Relaxed crystal structures

MgAgBi (Pnma), relaxed in r2SCAN+rVV10:
{"group": "Pnma", "cell": {"a": 7.687, "b": 4.444, "c": 8.277}, "sites": [["Mg", "4c", 0.0639, 0.25, 0.7354], ["Ag", "4c", 0.0908, 0.25, 0.0764], ["Bi", "4c", 0.2063, 0.25, 0.4101]]}

CaMgAg2Bi2 (P21/m), relaxed in r2SCAN+rVV10:
{"group": "P2_1/m", "cell": {"a": 7.698, "b": 4.518, "c": 8.579, "beta": 88.26}, "sites": [["Ca", "2e", 0.0486, 0.25, 0.6938], ["Mg", "2e", 0.5449, 0.25, 0.8096], ["Ag", "2e", 0.1002, 0.25, 0.0538], ["Ag", "2e", 0.6178, 0.25, 0.4545], ["Bi", "2e", 0.2461, 0.25, 0.3632], ["Bi", "2e", 0.7188, 0.25, 0.1181]]}

SrCaAg2Bi2 (P21/m), relaxed in r2SCAN+rVV10:
{"group": "P2_1/m", "cell": {"a": 8.234, "b": 4.804, "c": 8.44, "beta": 91.19}, "sites": [["Ca", "2e", 0.0111, 0.25, 0.7141], ["Sr", "2e", 0.4994, 0.25, 0.7628], ["Ag", "2e", 0.1281, 0.25, 0.0715], ["Ag", "2e", 0.7493, 0.25, 0.4197], ["Bi", "2e", 0.2553, 0.25, 0.399], ["Bi", "2e", 0.7561, 0.25, 0.084]]}

BaSrAg2Bi2 (Pnnm), relaxed in r2SCAN+rVV10:
{"group": "Pnnm", "cell": {"a": 8.916, "b": 8.547, "c": 4.915}, "sites": [["Sr", "2a", 0, 0, 0], ["Ba", "2d", 0, 0.5, 0.5], ["Ag", "4g", 0.253, 0.3325, 0], ["Bi", "4g", 0.2584, 0.6651, 0]]}

Sr2Ag2BiAs (Pmmn), relaxed in r2SCAN+rVV10:
{"group": "Pmmn", "origin": 2, "cell": {"a": 4.687, "b": 8.464, "c": 8.168}, "sites": [["Sr", "4e", 0.25, 0.0013, 0.2382], ["Ag", "2a", 0.25, 0.25, 0.9296], ["Ag", "2b", 0.25, 0.75, 0.6054], ["Bi", "2a", 0.25, 0.25, 0.584], ["As", "2b", 0.25, 0.75, 0.9225]]}

BaSr3Ag4Bi4 (C2/m), relaxed in r2SCAN+rVV10:
{"group": "C2/m", "cell": {"a": 19.474, "b": 4.904, "c": 8.489, "beta": 115.85}, "sites": [["Ba", "2a", 0, 0, 0], ["Sr", "2d", 0, 0.5, 0.5], ["Sr", "4i", 0.2501, 0, 0.2496], ["Ag", "4i", 0.133, 0, 0.7995], ["Ag", "4i", 0.6324, 0, 0.2997], ["Bi", "4i", 0.1262, 0, 0.4617], ["Bi", "4i", 0.6269, 0, 0.958]]}

BaSr3Ag4Bi4 (P-3m1), relaxed in r2SCAN+rVV10:
{"group": "P-3m1", "cell": {"a": 4.905, "c": 17.444}, "sites": [["Ba", "1a", 0, 0, 0], ["Sr", "1b", 0, 0, 0.5], ["Sr", "2c", 0, 0, 0.255], ["Ag", "2d", "1/3", "2/3", 0.143], ["Ag", "2d", "1/3", "2/3", 0.6196], ["Bi", "2d", "1/3", "2/3", 0.8696], ["Bi", "2d", "1/3", "2/3", 0.3764]]}

BaSr3Ag4Bi4 (P2/m), relaxed in r2SCAN+rVV10:
{"group": "P2/m", "cell": {"a": 8.494, "b": 4.9, "c": 8.757, "beta": 90.02}, "sites": [["Ba", "1a", 0, 0, 0], ["Sr", "1c", 0, 0, 0.5], ["Sr", "1e", 0.5, 0.5, 0], ["Sr", "1h", 0.5, 0.5, 0.5], ["Ag", "2m", 0.3338, 0, 0.2644], ["Ag", "2n", 0.1676, 0.5, 0.7335], ["Bi", "2m", 0.3357, 0, 0.7506], ["Bi", "2n", 0.1684, 0.5, 0.2571]]}
